Relaxed surfaces of ZrZnIr2 (Cmcm)

Miller indices refer to the conventional cell with roughly a = 5.9 Å, b = 9.2 Å, c = 4.5 Å. A slab's termination, or an adsorbate's site, needn't be the most stable one. Unless it was free, the lattice is the bulk crystal's, which may come from another functional.

A (010) slab (12 Ir, 6 Zn and 6 Zr atoms), relaxed in r2SCAN:
24
Lattice="4.5876 0 0 0 5.909 0 0 0 26.9405" pbc="T T F"
Zn 1.147 0 7.577
Zr 1.147 2.954 7.588
Ir 3.441 1.339 8.003
Ir 3.441 4.57 8.003
Ir 1.147 1.453 9.877
Ir 1.147 4.456 9.877
Zr 3.441 2.954 10.101
Zn 3.441 0 10.271
Zn 1.147 2.954 12.13
Zr 1.147 0 12.195
Ir 3.441 1.542 12.514
Ir 3.441 4.367 12.514
Ir 1.147 1.542 14.427
Ir 1.147 4.367 14.427
Zr 3.441 0 14.745
Zn 3.441 2.954 14.811
Zn 1.147 0 16.669
Zr 1.147 2.954 16.839
Ir 3.441 1.453 17.064
Ir 3.441 4.456 17.064
Ir 1.147 1.339 18.937
Ir 1.147 4.57 18.937
Zn 3.441 0 19.363
Zr 3.441 2.954 19.352

A (001) slab (12 Ir, 6 Zn and 6 Zr atoms), relaxed in r2SCAN:
24
Lattice="5.4592 0 0 -2.2612 4.9688 0 0 0 26.469" pbc="T T F"
Zn -1.107 4.226 7.429
Zr 2.769 1.731 7.512
Ir 0.069 1.76 7.625
Ir 1.624 4.177 7.625
Ir 1.586 0.671 9.795
Zn 4.345 0.717 9.792
Zr 0.498 3.193 9.805
Ir 3.244 3.247 9.795
Ir -0.027 1.706 12.117
Zr 2.693 1.78 12.066
Zn -1.126 4.238 12.083
Ir 1.634 4.287 12.117
Ir 1.564 0.682 14.352
Zn 4.324 0.731 14.386
Zr 0.505 3.188 14.403
Ir 3.225 3.263 14.352
Ir -0.046 1.721 16.674
Zr 2.699 1.776 16.664
Zn -1.147 4.252 16.677
Ir 1.612 4.298 16.674
Ir 1.574 0.792 18.844
Ir 3.129 3.208 18.844
Zn 4.305 0.743 19.04
Zr 0.429 3.238 18.957

A (110) slab (12 Ir, 6 Zn and 6 Zr atoms), relaxed in r2SCAN:
24
Lattice="4.5876 0 0 0 5.4592 0 0 0 28.5064" pbc="T T F"
Zn 3.441 4.424 7.506
Ir 3.441 1.695 7.627
Zr 1.147 0.642 8.45
Ir 1.147 3.431 8.571
Zr 3.441 2.742 9.959
Ir 3.441 0.017 10.068
Zn 1.147 4.4 11.03
Ir 1.147 1.591 11.083
Zn 3.441 1.158 12.488
Ir 3.441 3.931 12.46
Ir 1.147 0.046 13.493
Zr 1.147 2.785 13.53
Ir 3.441 2.216 15.014
Zr 3.441 4.936 14.976
Zn 1.147 1.103 16.018
Ir 1.147 3.79 16.047
Ir 3.441 0.67 17.424
Zn 3.441 3.32 17.476
Ir 1.147 2.244 18.438
Zr 1.147 4.978 18.547
Ir 3.441 4.29 19.936
Zr 3.441 1.619 20.056
Ir 1.147 0.566 20.879
Zn 1.147 3.297 21

A (221) slab (20 Ir, 10 Zn and 10 Zr atoms), relaxed in r2SCAN:
40
Lattice="5.4592 0 0 2.2612 10.4342 0 0 0 24.0594" pbc="T T F"
Zr 1.809 0.851 7.528
Zn 5.581 6.055 7.499
Zn 3.405 3.522 7.565
Zr 7.161 8.73 7.65
Ir 4.558 0.997 7.67
Ir 2.903 6.166 7.745
Ir 6.145 3.36 7.764
Ir 4.453 8.491 7.895
Zr 1.747 4.89 9.731
Ir 2.93 10.092 9.741
Zn 5.621 10.127 9.723
Ir 4.487 4.977 9.792
Zr 5.024 2.275 9.917
Ir 6.118 7.455 9.882
Ir 2.288 2.138 9.957
Zn 3.348 7.427 9.982
Zr 7.203 8.922 11.937
Ir 4.484 8.973 11.876
Zn 3.389 3.718 11.953
Ir 6.169 3.717 12.007
Zn 1.134 1.015 12.106
Ir 3.812 1.015 12.052
Zr 5.04 6.244 12.123
Ir 2.299 6.194 12.183
Zr 4.958 2.457 14.143
Ir 2.234 2.595 14.103
Zn 3.436 7.74 14.078
Ir 6.125 7.711 14.178
Zn 1.163 5.04 14.336
Ir 3.854 5.074 14.319
Ir 2.297 10.189 14.268
Zr 5.037 10.277 14.328
Ir 2.33 6.676 16.165
Ir 3.837 1.372 16.295
Ir 3.881 9.001 16.314
Ir 5.424 3.735 16.389
Zr 5.082 6.437 16.41
Zn 1.117 1.21 16.494
Zr 2.713 3.881 16.531
Zn 6.662 9.112 16.56

A (001) slab (8 Ir, 4 Zn and 4 Zr atoms), relaxed in RPBE:
16
Lattice="5.5344 0 0 -2.3111 5.0288 0 0 0 21.9657" pbc="T T F"
Zn 4.458 0.69 7.376
Zr 0.497 3.229 7.517
Ir 1.702 0.755 7.625
Ir 3.248 3.167 7.625
Ir -0.008 1.702 9.781
Zn -1.133 4.274 9.8
Ir 1.674 4.325 9.781
Zr 2.768 1.773 9.878
Zr 0.455 3.255 12.087
Ir 1.55 0.703 12.185
Zn 4.356 0.755 12.165
Ir 3.231 3.327 12.185
Ir -0.025 1.862 14.341
Ir 1.521 4.274 14.341
Zr 2.726 1.8 14.449
Zn -1.234 4.339 14.59

A (001) slab with CO added as an adsorbate (1 C, 8 Ir, 1 O, 4 Zn and 4 Zr atoms), relaxed in RPBE with the first 8 atoms held:
18
Lattice="5.5344 0 0 -2.3111 5.0288 0 0 0 21.9657" pbc="T T F"
Zn 4.458 0.69 6.126
Zr 0.497 3.229 6.267
Ir 1.702 0.755 6.375
Ir 3.248 3.167 6.375
Ir -0.008 1.702 8.531
Ir 1.674 4.325 8.531
Zr 2.768 1.773 8.628
Zn -1.133 4.274 8.55
Zr 0.414 3.268 10.823
Ir 1.535 0.725 10.942
Zn 4.325 0.785 10.903
Ir 3.138 3.381 10.975
Ir -0.069 1.889 13.086
Zr 2.646 1.899 13.183
Zn -1.19 4.353 13.25
Ir 1.619 4.454 13.315
C 1.402 4.576 15.151
O 1.297 4.61 16.314

A (001) slab with CO added as an adsorbate (1 C, 8 Ir, 1 O, 4 Zn and 4 Zr atoms), relaxed in RPBE with the first 8 atoms held:
18
Lattice="5.5344 0 0 -2.3111 5.0288 0 0 0 21.9657" pbc="T T F"
Zn 4.458 0.69 6.126
Zr 0.497 3.229 6.267
Ir 1.702 0.755 6.375
Ir 3.248 3.167 6.375
Ir -0.008 1.702 8.531
Ir 1.674 4.325 8.531
Zr 2.768 1.773 8.628
Zn -1.133 4.274 8.55
Zr 0.412 3.284 10.786
Zn 4.314 0.782 10.893
Ir 1.509 0.761 10.976
Ir 3.162 3.339 10.976
Zr 2.554 1.91 13.249
Ir -0.261 2.021 13.171
Ir 1.278 4.422 13.171
Zn -1.577 4.559 13.26
C 0.474 3.244 14.644
O 0.42 3.278 15.839
